Relaxed structures from a DFT study of these cases:
- (cyclopentadienyl)tris(dimethylamido)hafnium adsorbed on a full inhibitor layer of butanoic acid (bound by nPrCOOH + NH2* → C4H7O2* + NH3; 4.3 per nm²) on amorphous Si3N4 with 4.3 NH2 and 4.3 NH per nm²
- the reaction N-H* + HfCp(NMe2)3 → N-Hf(C5H5)(NMe2)2* + HNMe2 (HfCp(NMe2)3 = (cyclopentadienyl)tris(dimethylamido)hafnium) at a full inhibitor layer of butanoic acid (bound by nPrCOOH + NH2* → C4H7O2* + NH3; 4.3 per nm²) on amorphous Si3N4 with 4.3 NH2 and 4.3 NH per nm²
- the reaction [C4H7O2]* + HfCp(NMe2)3 → NMe2* + [C4H7O2]Hf(C5H5)(NMe2)2 (HfCp(NMe2)3 = (cyclopentadienyl)tris(dimethylamido)hafnium) at a full inhibitor layer of butanoic acid (bound by nPrCOOH + NH2* → C4H7O2* + NH3; 4.3 per nm²) on amorphous Si3N4 with 4.3 NH2 and 4.3 NH per nm²
- (cyclopentadienyl)tris(dimethylamido)hafnium adsorbed on a full inhibitor layer of butanoic acid (bound by nPrCOOH + NH2* → C4H7O2* + NH3; 4.3 per nm²), less one molecule per cell, on amorphous Si3N4 with 4.3 NH2 and 4.3 NH per nm²
- the reaction N-H* + HfCp(NMe2)3 → N-Hf(C5H5)(NMe2)2* + HNMe2 (HfCp(NMe2)3 = (cyclopentadienyl)tris(dimethylamido)hafnium) at a full inhibitor layer of butanoic acid (bound by nPrCOOH + NH2* → C4H7O2* + NH3; 4.3 per nm²), less one molecule per cell, on amorphous Si3N4 with 4.3 NH2 and 4.3 NH per nm²
- the reaction [C4H7O2]* + HfCp(NMe2)3 → NMe2* + [C4H7O2]Hf(C5H5)(NMe2)2 (HfCp(NMe2)3 = (cyclopentadienyl)tris(dimethylamido)hafnium) at a full inhibitor layer of butanoic acid (bound by nPrCOOH + NH2* → C4H7O2* + NH3; 4.3 per nm²), less one molecule per cell, on amorphous Si3N4 with 4.3 NH2 and 4.3 NH per nm²

They can include metastable forms and reference structures, such as a clean host or a free molecule. Learned potentials proposed many of the starting structures, and made any amorphous part.

A slab (C31H76HfN44O10Si31), relaxed in r2SCAN+rVV10 with the first 39 atoms held:
193
Lattice="10.7284 0 0 0.5929 10.8538 0 0 0 32.5" pbc="T T F"
H 2.188 4.547 6
H 5.754 2.33 6.18
H 10.494 4.261 6.169
H 3.997 7.335 6.398
H 6.981 8.052 6.418
H 3.483 2.948 6.589
H 6.258 10.457 6.727
H 5.228 4.859 6.786
Si 1.007 4.577 6.898
H 1.956 8.568 7.009
H 10.335 1.802 7.179
N 3.734 6.919 7.282
Si 5.192 1.868 7.478
N 3.711 2.662 7.536
N 8.811 6.255 7.483
H 2.967 10.382 7.474
N 5.474 0.144 7.553
H 8.732 0.884 7.606
H 11.187 8.916 7.608
N 0.959 6.191 7.706
Si 7.428 7.49 7.714
N 8.138 0.096 7.828
Si 4.791 5.75 7.882
Si 2.231 7.385 7.867
N 10.335 8.554 8.019
N 1.193 3.546 8.275
Si 10.277 6.88 8.401
N 3.258 10.443 8.433
Si 10.619 2.415 8.501
N 6.178 6.616 8.522
Si 6.697 0.455 8.707
N 6.376 2.136 8.839
Si 2.889 3.427 8.774
Si 9.291 9.658 8.783
Si 8.696 4.95 8.914
N 7.897 8.588 8.904
N 9.094 3.269 8.985
N 3.942 4.813 9.137
N 2.371 7.853 9.543
Si 2.27 0.799 9.612
N 0.549 1.141 9.555
Si 3.479 9.262 9.637
Si 7.493 3.036 9.833
N 9.807 5.953 9.786
N 7.268 4.741 9.881
N 3.086 2.268 9.995
N 4.977 8.646 10.029
Si 6.636 8.921 10.035
Si 6.415 6.198 10.217
N 7.105 10.534 10.337
N 9.645 10.542 10.303
Si 3.916 5.093 10.828
N 3.424 10.566 10.807
Si 10.535 0.256 10.882
Si 1.955 7.073 11.111
N 7.02 7.594 11.092
N 4.997 6.289 11.229
N 2.282 5.335 11.276
N 7.774 2.476 11.468
Si 10.012 5.758 11.455
Si 8.428 10.34 11.501
Si 3.664 2.458 11.615
N 4.646 3.807 11.643
Si 4.705 7.938 11.638
N 0.968 9.673 11.595
N 11.099 7.058 11.758
N 10.477 4.104 11.85
N 3.034 7.994 12.144
N 4.752 1.266 12.176
N 10.495 1.354 12.251
Si 9.422 2.739 12.27
Si 1.423 4.229 12.33
N 8.956 8.871 12.327
Si 4.389 10.706 12.254
Si 10.631 8.581 12.435
Si 6.444 1.74 12.51
N 8.678 6.01 12.474
Si 7.94 7.513 12.498
N 2.215 2.702 12.558
H 4.915 4.124 12.571
N 5.278 9.274 12.619
Si 2.139 9.363 12.837
N 7.376 0.378 12.886
Si 1.282 1.382 13.187
N 2.948 10.835 13.302
H 8.746 5.511 13.371
H 5.534 9.139 13.589
H 7.899 10.702 13.742
O 6.268 2.81 13.796
O 9.049 2.779 13.896
O 1.239 4.909 13.854
O 7.055 7.522 13.938
N 0.853 8.844 13.868
O 3.398 5.316 14.309
C 2.234 5.318 14.647
O 0.832 1.701 14.745
H 0.885 8.211 14.652
O 8.845 4.762 14.925
C 5.673 2.419 14.952
C 8.984 3.556 14.966
O 5.272 1.29 15.124
C 7.715 7.485 15.122
O 8.898 7.719 15.212
H 3.585 7.736 15.496
H 4.87 4.235 15.604
H 9.303 0.768 15.675
C 1.687 1.731 15.809
H 0.869 6.438 15.821
H 2.647 10.551 15.834
H 7.647 1.278 15.912
H 6.575 4.068 15.888
H 5.814 6.965 15.938
C 5.629 3.526 15.957
C 1.704 5.746 15.985
H 7.186 9.936 16.031
O 2.307 2.726 16.083
C 8.657 1.374 16.317
C 9.097 2.829 16.274
C 6.832 7.144 16.287
H 5.486 9.569 16.311
H 1.246 4.844 16.396
C 3.177 7.723 16.511
H 2.321 8.401 16.538
C 1.715 0.439 16.565
H 10.151 2.91 16.567
H 7.223 6.208 16.699
H 0.677 0.162 16.787
C 6.47 9.599 16.786
H 3.627 5.648 16.906
C 2.76 6.315 16.911
H 8.559 3.427 17.014
H 3.932 8.125 17.189
C 6.872 8.245 17.35
C 5.347 3.058 17.379
H 3.603 0.749 17.507
H 5.846 2.098 17.546
H 4.277 2.871 17.487
H 9.756 6.195 17.601
H 6.436 10.371 17.556
C 2.598 0.443 17.804
C 8.671 0.866 17.751
H 7.882 8.3 17.768
H 8.931 10.684 17.808
H 2.373 6.314 17.935
H 10.181 8.889 17.968
H 9.672 0.922 18.185
H 0.846 7.83 18.206
H 6.205 7.956 18.17
H 3.273 10.267 18.166
H 6.908 4.212 18.348
H 5.359 5.046 18.269
H 8.014 1.467 18.387
C 5.827 4.067 18.411
H 0.751 4.269 18.365
C 9.693 5.596 18.5
H 2.034 2.378 18.6
C 11.031 8.677 18.635
H 0.979 9.545 18.596
C 2.084 1.338 18.924
C 10.587 4.574 18.893
H 1.083 1.035 19.245
H 5.602 3.739 19.428
C 8.683 5.687 19.49
H 7.855 6.383 19.485
H 3.326 4.704 19.609
H 3.726 7.117 19.619
H 2.741 1.291 19.796
N 10.637 8.389 19.998
C 10.126 4.025 20.111
H 9.089 9.833 20.15
H 2.543 8.194 20.397
C 8.948 4.714 20.482
C 3.051 7.231 20.483
C 2.78 4.87 20.55
N 2.09 6.144 20.551
Hf 10.8 6.46 20.615
C 10.023 9.525 20.646
H 10.691 10.399 20.635
H 10.592 3.225 20.667
H 2.084 4.042 20.685
H 8.361 4.532 21.37
H 3.52 4.819 21.364
H 3.684 7.26 21.382
H 9.796 9.287 21.686
H 8.328 6.909 22.304
N 10.396 6.655 22.602
C 9.052 6.808 23.116
H 1.642 6.477 23.282
H 8.745 5.952 23.738
C 0.634 6.591 23.68
H 8.966 7.709 23.741
H 0.609 7.505 24.294
H 0.434 5.745 24.356

A slab (C31H76HfN44O10Si31), relaxed in r2SCAN+rVV10 with the first 39 atoms held:
193
Lattice="10.7284 0 0 0.5929 10.8538 0 0 0 32.5" pbc="T T F"
H 2.188 4.547 6
H 5.754 2.33 6.18
H 10.494 4.261 6.169
H 3.997 7.335 6.398
H 6.981 8.052 6.418
H 3.483 2.948 6.589
H 6.258 10.457 6.727
H 5.228 4.859 6.786
Si 1.007 4.577 6.898
H 1.956 8.568 7.009
H 10.335 1.802 7.179
N 3.734 6.919 7.282
Si 5.192 1.868 7.478
N 3.711 2.662 7.536
N 8.811 6.255 7.483
H 2.967 10.382 7.474
N 5.474 0.144 7.553
H 8.732 0.884 7.606
H 11.187 8.916 7.608
N 0.959 6.191 7.706
Si 7.428 7.49 7.714
N 8.138 0.096 7.828
Si 4.791 5.75 7.882
Si 2.231 7.385 7.867
N 10.335 8.554 8.019
N 1.193 3.546 8.275
Si 10.277 6.88 8.401
N 3.258 10.443 8.433
Si 10.619 2.415 8.501
N 6.178 6.616 8.522
Si 6.697 0.455 8.707
N 6.376 2.136 8.839
Si 2.889 3.427 8.774
Si 9.291 9.658 8.783
Si 8.696 4.95 8.914
N 7.897 8.588 8.904
N 9.094 3.269 8.985
N 3.942 4.813 9.137
N 2.371 7.853 9.543
Si 2.268 0.8 9.611
N 0.547 1.14 9.553
Si 3.479 9.262 9.637
Si 7.491 3.036 9.832
N 9.804 5.955 9.79
N 7.269 4.741 9.882
N 3.082 2.271 9.998
N 4.977 8.647 10.031
Si 6.636 8.919 10.033
Si 6.415 6.198 10.216
N 7.107 10.532 10.335
N 9.647 10.538 10.303
Si 3.917 5.094 10.829
N 3.418 10.567 10.807
Si 10.534 0.259 10.883
Si 1.957 7.073 11.11
N 7.031 7.588 11.083
N 4.998 6.292 11.228
N 2.283 5.336 11.278
N 7.77 2.478 11.468
Si 10.016 5.76 11.461
Si 8.43 10.335 11.497
Si 3.662 2.461 11.616
N 4.647 3.808 11.646
Si 4.701 7.941 11.639
N 0.966 9.677 11.601
N 11.102 7.061 11.755
N 10.485 4.11 11.861
N 3.032 7.998 12.143
N 4.75 1.267 12.167
N 10.496 1.361 12.247
Si 9.422 2.745 12.267
Si 1.428 4.237 12.344
N 8.96 8.867 12.329
Si 4.386 10.709 12.251
Si 10.634 8.58 12.435
Si 6.445 1.732 12.508
N 8.694 6.019 12.5
Si 7.939 7.514 12.494
N 2.217 2.706 12.571
H 4.903 4.128 12.577
N 5.276 9.279 12.614
Si 2.139 9.365 12.839
N 7.377 0.371 12.878
Si 1.28 1.384 13.191
N 2.947 10.837 13.305
H 8.742 5.511 13.394
H 5.509 9.145 13.589
H 7.887 10.69 13.729
O 6.246 2.769 13.827
O 9.024 2.794 13.874
O 1.268 4.925 13.876
O 6.999 7.523 13.885
N 0.856 8.835 13.872
O 3.44 5.359 14.226
C 2.29 5.367 14.614
O 0.804 1.682 14.745
H 0.893 8.2 14.655
C 5.626 2.311 14.944
C 8.898 3.517 14.978
O 8.768 4.725 14.98
O 5.304 1.15 15.071
C 7.505 7.554 15.139
H 9.345 0.74 15.443
O 8.639 7.893 15.383
H 7.647 1.095 15.586
H 4.449 3.863 15.65
H 5.525 7.01 15.667
H 6.159 4.152 15.846
C 1.59 1.64 15.856
H 0.861 6.312 15.882
H 2.552 10.458 15.893
C 5.387 3.386 15.958
C 1.847 5.842 15.969
C 8.605 1.216 16.09
H 2.97 7.669 16.105
O 2.249 2.59 16.191
C 8.925 2.697 16.237
C 6.497 7.102 16.153
H 6.621 9.892 16.326
H 6.82 6.091 16.428
H 1.678 4.921 16.541
C 1.511 0.33 16.583
H 3.841 6.238 16.604
H 4.955 9.381 16.582
H 0.458 0.039 16.653
H 9.929 2.832 16.661
C 2.868 6.729 16.662
H 8.261 3.191 16.951
C 5.951 9.402 17.036
H 8.978 10.296 17.304
C 8.537 0.515 17.438
H 4.752 1.907 17.353
C 5.274 2.864 17.384
C 6.43 8.001 17.382
H 9.359 6.32 17.46
H 3.235 0.665 17.797
H 6.275 2.665 17.779
C 2.209 0.32 17.935
H 7.416 8.043 17.853
H 5.899 10.04 17.921
H 9.455 0.661 18.01
H 7.714 0.899 18.046
H 3.494 3.921 17.973
C 2.518 7.01 18.115
H 5.757 7.54 18.113
C 9.24 5.55 18.211
H 1.504 7.401 18.223
C 4.531 3.825 18.3
H 4.977 4.823 18.295
H 2.867 10.137 18.281
H 7.035 5.472 18.499
H 1.381 2.195 18.645
H 0.605 4.907 18.627
H 3.207 7.735 18.555
C 8.013 5.084 18.734
H 2.58 6.098 18.714
H 9.33 8.448 18.725
C 10.276 4.791 18.812
H 10.988 9.059 18.75
C 1.513 1.168 18.992
H 0.528 0.764 19.236
H 4.53 3.468 19.332
C 10.118 8.822 19.384
C 8.285 4.037 19.646
C 9.685 3.855 19.693
H 9.765 9.777 19.805
H 2.096 1.198 19.915
H 7.555 3.478 20.215
H 10.212 3.136 20.304
H 5.487 6.849 20.417
N 10.433 7.867 20.423
H 1.723 8.466 20.642
Hf 9.279 6.2 20.661
H 6.709 8.943 20.786
H 6.226 5.313 20.906
C 6.159 6.372 21.151
N 7.465 6.999 21.168
C 0.805 8.338 21.237
H 1.062 4.876 21.488
C 7.328 8.403 21.521
H 8.303 8.89 21.569
H 0.578 9.318 21.686
H 1.015 7.637 22.045
H 5.666 6.457 22.131
N 10.007 5.496 22.423
C 0.562 4.828 22.462
H 6.84 8.521 22.5
H 0.474 3.765 22.742
H 1.236 5.301 23.193
C 9.341 5.444 23.709
H 8.382 5.962 23.66
H 9.157 4.406 24.03
H 9.948 5.92 24.493

A slab (C31H76HfN44O10Si31), relaxed in r2SCAN+rVV10 with the first 39 atoms held:
193
Lattice="10.7284 0 0 0.5929 10.8538 0 0 0 32.5" pbc="T T F"
H 2.188 4.547 6
H 5.754 2.33 6.18
H 10.494 4.261 6.169
H 3.997 7.335 6.398
H 6.981 8.052 6.418
H 3.483 2.948 6.589
H 6.258 10.457 6.727
H 5.228 4.859 6.786
Si 1.007 4.577 6.898
H 1.956 8.568 7.009
H 10.335 1.802 7.179
N 3.734 6.919 7.282
Si 5.192 1.868 7.478
N 3.711 2.662 7.536
N 8.811 6.255 7.483
H 2.967 10.382 7.474
N 5.474 0.144 7.553
H 8.732 0.884 7.606
H 11.187 8.916 7.608
N 0.959 6.191 7.706
Si 7.428 7.49 7.714
N 8.138 0.096 7.828
Si 4.791 5.75 7.882
Si 2.231 7.385 7.867
N 10.335 8.554 8.019
N 1.193 3.546 8.275
Si 10.277 6.88 8.401
N 3.258 10.443 8.433
Si 10.619 2.415 8.501
N 6.178 6.616 8.522
Si 6.697 0.455 8.707
N 6.376 2.136 8.839
Si 2.889 3.427 8.774
Si 9.291 9.658 8.783
Si 8.696 4.95 8.914
N 7.897 8.588 8.904
N 9.094 3.269 8.985
N 3.942 4.813 9.137
N 2.371 7.853 9.543
Si 2.27 0.8 9.612
N 0.549 1.141 9.556
Si 3.478 9.262 9.637
Si 7.492 3.036 9.832
N 9.806 5.953 9.787
N 7.269 4.742 9.881
N 3.086 2.269 9.996
N 4.977 8.647 10.029
Si 6.634 8.922 10.033
Si 6.414 6.198 10.216
N 7.107 10.533 10.337
N 9.648 10.54 10.303
Si 3.918 5.092 10.828
N 3.421 10.567 10.808
Si 10.536 0.257 10.884
Si 1.957 7.071 11.111
N 7.019 7.595 11.09
N 4.998 6.289 11.228
N 2.284 5.334 11.277
N 7.773 2.478 11.468
Si 10.014 5.757 11.457
Si 8.431 10.335 11.499
Si 3.665 2.459 11.616
N 4.648 3.807 11.648
Si 4.706 7.938 11.638
N 0.967 9.674 11.599
N 11.101 7.056 11.759
N 10.482 4.105 11.854
N 3.035 7.994 12.145
N 4.752 1.265 12.174
N 10.499 1.356 12.253
Si 9.423 2.74 12.267
Si 1.426 4.231 12.334
N 8.957 8.866 12.328
Si 4.388 10.706 12.254
Si 10.632 8.578 12.435
Si 6.447 1.733 12.508
N 8.682 6.012 12.478
Si 7.938 7.511 12.495
N 2.218 2.703 12.565
H 4.9 4.127 12.58
N 5.277 9.276 12.618
Si 2.139 9.361 12.839
N 7.383 0.375 12.881
Si 1.284 1.383 13.193
N 2.949 10.834 13.306
H 8.7 5.491 13.366
H 5.534 9.143 13.588
H 7.887 10.698 13.735
O 6.258 2.78 13.821
O 9.05 2.787 13.886
O 1.254 4.915 13.863
O 7.032 7.52 13.92
N 0.853 8.835 13.87
O 3.424 5.323 14.276
C 2.267 5.322 14.636
H 0.89 8.192 14.646
O 0.836 1.698 14.755
C 5.675 2.31 14.949
O 8.642 4.729 14.929
C 8.881 3.539 14.963
O 5.366 1.144 15.075
C 7.649 7.491 15.125
O 8.829 7.72 15.259
H 3.395 7.895 15.42
H 9.351 0.779 15.557
C 1.664 1.679 15.838
H 4.452 3.764 15.769
H 6.15 4.192 15.814
H 2.614 10.502 15.85
H 7.673 1.158 15.868
H 0.88 6.351 15.877
H 5.693 7.095 15.875
C 5.452 3.369 15.984
C 1.773 5.726 15.997
O 2.321 2.642 16.142
C 8.687 1.309 16.244
H 7.245 9.905 16.249
C 9.027 2.791 16.252
C 6.717 7.143 16.251
H 1.416 4.788 16.43
H 10.076 2.926 16.548
C 3.075 7.829 16.466
C 1.635 0.375 16.574
H 7.007 6.133 16.562
H 2.161 8.418 16.579
H 5.535 9.634 16.551
H 0.588 0.092 16.727
H 3.759 5.811 16.776
C 2.832 6.382 16.863
H 8.454 3.334 17.006
C 6.529 9.551 16.995
H 3.845 8.291 17.085
H 5.018 1.856 17.425
C 5.507 2.83 17.409
H 9.664 6.106 17.433
C 6.845 8.123 17.417
H 3.47 0.65 17.625
C 8.785 0.736 17.649
H 9.201 10.515 17.648
H 6.549 2.658 17.694
H 7.861 8.065 17.822
H 10.258 8.625 17.838
H 6.575 10.244 17.838
C 2.445 0.354 17.861
H 2.528 6.33 17.915
H 9.771 0.919 18.084
H 3.777 3.85 18.202
H 6.167 7.803 18.217
H 3.088 10.174 18.216
H 8.054 1.196 18.32
C 9.557 5.414 18.258
C 4.844 3.757 18.416
H 0.822 4.426 18.387
H 5.28 4.76 18.387
H 0.844 7.675 18.547
H 1.793 2.273 18.629
C 10.536 4.519 18.745
C 10.855 8.478 18.753
H 7.459 5.774 18.917
H 0.71 9.398 18.919
C 1.89 1.241 18.968
C 8.382 5.223 19.03
H 0.904 0.896 19.292
H 4.954 3.377 19.434
H 8.449 9.514 19.613
H 2.547 1.234 19.84
C 9.967 3.774 19.808
N 10.053 8.15 19.914
C 8.634 4.206 19.979
H 3.142 5.162 20.34
H 10.465 3.012 20.39
C 9.221 9.246 20.351
H 9.819 10.155 20.525
H 1.814 4.021 20.613
Hf 10.111 6.22 20.565
H 7.94 3.846 20.724
H 2.895 7.478 20.898
C 2.29 4.924 20.996
N 1.358 6.028 21.069
H 8.72 8.984 21.284
H 7.156 6.286 21.435
C 2.05 7.214 21.554
H 1.375 8.071 21.596
H 2.708 4.686 21.987
N 9.068 6.377 22.31
C 7.626 6.337 22.42
H 2.462 7.052 22.562
H 7.239 7.238 22.92
H 7.281 5.47 23.006
H 10.77 6.512 23.533
C 9.682 6.493 23.618
H 9.362 7.413 24.131
H 9.41 5.648 24.27

A slab (C20H53N41O10Si31), relaxed in r2SCAN+rVV10 with the first 39 atoms held:
155
Lattice="10.7284 0 0 0.5929 10.8538 0 0 0 27.5" pbc="T T F"
H 2.188 4.547 6
H 5.754 2.33 6.18
H 10.494 4.261 6.169
H 3.997 7.335 6.398
H 6.981 8.052 6.417
H 3.483 2.948 6.589
H 6.258 10.457 6.727
H 5.228 4.859 6.786
Si 1.007 4.577 6.898
H 1.956 8.568 7.009
H 10.335 1.802 7.178
N 3.734 6.919 7.282
Si 5.192 1.868 7.478
N 3.711 2.662 7.536
N 8.811 6.255 7.483
H 2.967 10.382 7.474
N 5.474 0.144 7.553
H 8.732 0.884 7.605
H 11.187 8.916 7.608
N 0.959 6.191 7.706
Si 7.428 7.49 7.714
N 8.138 0.096 7.828
Si 4.791 5.75 7.882
Si 2.231 7.385 7.867
N 10.335 8.554 8.019
N 1.193 3.546 8.275
Si 10.277 6.88 8.401
N 3.258 10.443 8.433
Si 10.619 2.415 8.501
N 6.178 6.616 8.522
Si 6.697 0.455 8.707
N 6.376 2.136 8.839
Si 2.889 3.427 8.774
Si 9.291 9.658 8.783
Si 8.696 4.95 8.914
N 7.897 8.588 8.904
N 9.094 3.269 8.985
N 3.942 4.813 9.137
N 2.371 7.853 9.543
Si 2.272 0.8 9.611
N 0.55 1.141 9.554
Si 3.481 9.262 9.637
Si 7.494 3.035 9.832
N 9.804 5.954 9.789
N 7.269 4.74 9.881
N 3.09 2.269 9.995
N 4.978 8.645 10.03
Si 6.637 8.918 10.035
Si 6.414 6.197 10.216
N 7.104 10.533 10.338
N 9.645 10.541 10.304
Si 3.916 5.096 10.829
N 3.425 10.568 10.806
Si 10.535 0.257 10.881
Si 1.954 7.075 11.112
N 7.031 7.586 11.083
N 4.998 6.292 11.23
N 2.285 5.339 11.285
N 7.779 2.475 11.466
Si 10.012 5.757 11.459
Si 8.426 10.338 11.501
Si 3.669 2.462 11.615
N 4.652 3.809 11.638
Si 4.699 7.94 11.639
N 0.967 9.674 11.594
N 11.098 7.059 11.757
N 10.483 4.105 11.854
N 3.031 7.999 12.144
N 4.754 1.27 12.184
N 10.501 1.356 12.249
Si 9.427 2.74 12.268
Si 1.427 4.236 12.344
N 8.952 8.869 12.329
Si 4.39 10.708 12.251
Si 10.628 8.582 12.433
Si 6.449 1.743 12.512
N 8.685 6.008 12.493
Si 7.936 7.509 12.495
N 2.22 2.708 12.556
H 4.942 4.127 12.56
N 5.277 9.276 12.614
Si 2.136 9.367 12.838
N 7.379 0.379 12.886
Si 1.289 1.388 13.181
N 2.949 10.837 13.299
H 8.757 5.515 13.391
H 5.531 9.138 13.584
H 7.905 10.702 13.741
O 6.279 2.83 13.785
O 9.05 2.769 13.89
O 1.232 4.898 13.874
O 7.006 7.514 13.903
N 0.849 8.844 13.867
O 3.367 5.394 14.361
H 0.884 8.211 14.65
O 0.858 1.706 14.746
C 2.202 5.329 14.69
C 5.721 2.449 14.963
C 8.986 3.503 14.989
O 8.861 4.711 14.994
C 7.618 7.517 15.112
O 5.354 1.314 15.165
O 8.796 7.758 15.24
H 9.435 0.734 15.487
H 3.228 7.915 15.548
H 4.853 4.234 15.622
H 7.748 1.086 15.778
C 1.777 1.744 15.759
H 6.58 4.165 15.82
O 2.479 2.705 15.934
C 5.669 3.575 15.946
H 0.74 6.289 15.9
H 5.666 7.094 15.86
H 2.735 10.573 15.899
C 1.648 5.691 16.041
H 7.098 9.961 16.073
C 8.752 1.219 16.186
C 6.683 7.196 16.242
C 9.077 2.705 16.267
H 5.398 9.645 16.401
H 1.304 4.743 16.465
C 1.78 0.495 16.584
H 10.107 2.843 16.62
H 7 6.22 16.619
C 2.892 7.824 16.586
H 1.97 8.403 16.698
H 0.742 0.221 16.795
C 6.398 9.628 16.843
H 3.595 5.809 16.903
H 8.449 3.214 17.003
C 2.656 6.366 16.954
H 3.651 8.281 17.223
C 5.478 3.119 17.387
C 6.766 8.244 17.352
H 3.653 0.839 17.541
H 4.445 2.798 17.518
H 9.293 10.331 17.477
C 8.823 0.559 17.557
H 6.101 2.238 17.571
H 6.418 10.378 17.634
C 2.636 0.574 17.837
H 7.781 8.248 17.757
H 9.783 0.752 18.042
H 2.303 6.302 17.987
H 8.045 0.939 18.224
H 5.214 5.106 18.231
H 6.099 7.941 18.165
H 6.87 4.511 18.315
H 3.284 10.428 18.278
C 5.82 4.212 18.391
H 2.06 2.571 18.464
C 2.113 1.561 18.874
H 1.113 1.282 19.216
H 5.646 3.874 19.414
H 2.763 1.591 19.749

A slab (C27H71HfN45O8Si31), relaxed in r2SCAN+rVV10 with the first 39 atoms held:
183
Lattice="10.7284 0 0 0.5929 10.8538 0 0 0 30" pbc="T T F"
H 2.188 4.547 6
H 5.754 2.33 6.18
H 10.494 4.261 6.169
H 3.997 7.335 6.398
H 6.981 8.052 6.418
H 3.483 2.948 6.589
H 6.258 10.457 6.727
H 5.228 4.859 6.786
Si 1.007 4.577 6.898
H 1.956 8.568 7.009
H 10.335 1.802 7.178
N 3.734 6.919 7.282
Si 5.192 1.868 7.478
N 3.711 2.662 7.536
N 8.811 6.255 7.483
H 2.967 10.382 7.474
N 5.474 0.144 7.553
H 8.732 0.884 7.606
H 11.187 8.916 7.608
N 0.959 6.191 7.706
Si 7.428 7.49 7.714
N 8.138 0.096 7.828
Si 4.791 5.75 7.882
Si 2.231 7.385 7.867
N 10.335 8.554 8.019
N 1.193 3.546 8.275
Si 10.277 6.88 8.401
N 3.258 10.443 8.433
Si 10.619 2.415 8.501
N 6.178 6.616 8.522
Si 6.697 0.455 8.707
N 6.376 2.136 8.839
Si 2.889 3.427 8.774
Si 9.291 9.658 8.783
Si 8.696 4.95 8.914
N 7.897 8.588 8.904
N 9.094 3.269 8.985
N 3.942 4.813 9.137
N 2.371 7.853 9.543
Si 2.263 0.796 9.613
N 0.545 1.144 9.56
Si 3.478 9.262 9.637
Si 7.49 3.034 9.839
N 9.802 5.958 9.787
N 7.27 4.742 9.884
N 3.085 2.263 9.991
N 4.977 8.644 10.025
Si 6.635 8.92 10.037
Si 6.419 6.198 10.216
N 7.107 10.531 10.339
N 9.648 10.537 10.302
Si 3.932 5.085 10.828
N 3.411 10.562 10.811
Si 10.524 0.277 10.894
Si 1.963 7.067 11.103
N 7.025 7.592 11.099
N 5.004 6.288 11.233
N 2.301 5.338 11.267
N 7.754 2.471 11.47
Si 10.031 5.752 11.454
Si 8.436 10.329 11.496
Si 3.665 2.451 11.608
N 4.666 3.788 11.628
Si 4.699 7.938 11.633
N 0.961 9.695 11.613
N 11.107 7.059 11.746
N 10.528 4.121 11.839
N 3.029 7.995 12.142
N 4.741 1.251 12.175
N 10.471 1.377 12.259
Si 9.408 2.788 12.315
Si 1.453 4.238 12.328
N 8.967 8.854 12.323
Si 4.367 10.703 12.262
Si 10.639 8.577 12.421
Si 6.437 1.711 12.487
N 8.695 6.001 12.489
Si 7.948 7.501 12.502
N 2.22 2.696 12.557
H 4.891 4.105 12.569
N 5.263 9.276 12.612
Si 2.132 9.362 12.847
N 7.396 0.371 12.881
Si 1.262 1.393 13.182
H 8.609 5.329 13.251
N 2.929 10.84 13.319
H 5.561 9.143 13.569
H 7.849 10.684 13.722
O 6.23 2.693 13.849
N 8.997 3.302 13.898
O 1.398 4.938 13.879
N 0.848 8.807 13.872
O 3.629 5.16 14.039
O 7.107 7.668 13.961
H 8.301 2.807 14.432
H 9.795 3.503 14.489
C 2.523 5.281 14.524
H 0.903 8.093 14.583
O 0.747 1.71 14.727
H 3.972 7.796 14.774
C 5.721 2.156 14.984
O 5.514 0.967 15.104
C 7.817 7.889 15.094
O 8.971 7.548 15.212
H 4.574 3.732 15.685
H 2.664 8.485 15.736
H 6.386 9.345 15.664
C 1.547 1.611 15.821
C 3.607 7.941 15.793
C 2.277 5.788 15.914
H 1.341 6.35 15.935
C 5.462 3.19 16.03
H 6.28 3.917 16.003
H 1.654 10.439 15.987
O 2.402 2.428 16.058
H 9.517 9.949 16.078
H 7.587 0.247 16.237
H 10.028 5.532 16.198
C 7.012 8.591 16.151
H 4.305 8.586 16.324
H 4.35 6.017 16.418
H 2.097 4.889 16.513
C 3.427 6.6 16.492
H 6.318 7.843 16.554
C 1.197 0.428 16.672
C 8.755 10.334 16.761
C 9.668 4.909 17.003
H 0.195 0.622 17.078
H 10.419 7.754 17.226
H 3.208 0.155 17.347
H 7.586 5.639 17.258
C 7.836 9.226 17.262
H 4.542 1.791 17.352
C 5.245 2.62 17.421
H 1.383 8.251 17.355
H 0.689 3.615 17.505
C 8.369 4.955 17.552
H 3.229 6.748 17.557
H 9.266 10.82 17.596
C 10.392 3.9 17.69
C 2.201 0.129 17.775
H 6.188 2.212 17.797
H 8.407 8.454 17.785
C 0.461 8.08 17.929
H 7.133 9.64 17.992
H 3.702 3.992 18.054
H 2.63 9.96 18.123
H 10.882 9.063 18.325
C 4.699 3.675 18.372
H 5.33 4.568 18.386
H 2.255 2.116 18.642
C 9.531 3.314 18.648
C 8.285 3.973 18.572
C 2.101 1.084 18.957
N 0.663 7.122 18.995
H 7.43 3.774 19.201
H 9.793 2.529 19.341
H 1.115 1.015 19.425
H 4.622 3.3 19.395
Hf 9.971 5.695 19.407
H 2.672 7.691 19.37
H 6.643 5.901 19.453
H 6.582 7.672 19.508
H 2.847 0.853 19.721
C 1.708 7.572 19.889
H 1.635 4.21 19.985
C 6.975 6.773 20.011
N 8.415 6.813 20.119
H 1.468 8.558 20.324
H 8.497 8.918 20.389
H 1.847 6.868 20.71
C 8.815 7.987 20.884
C 1.206 4.119 20.99
H 6.5 6.734 21.003
H 9.899 8.027 21.01
N 10.734 4.92 21.12
H 1.018 3.049 21.173
H 1.983 4.443 21.699
H 8.36 7.979 21.886
C 10.166 4.828 22.444
H 9.262 5.435 22.511
H 9.901 3.79 22.701
H 10.875 5.177 23.21
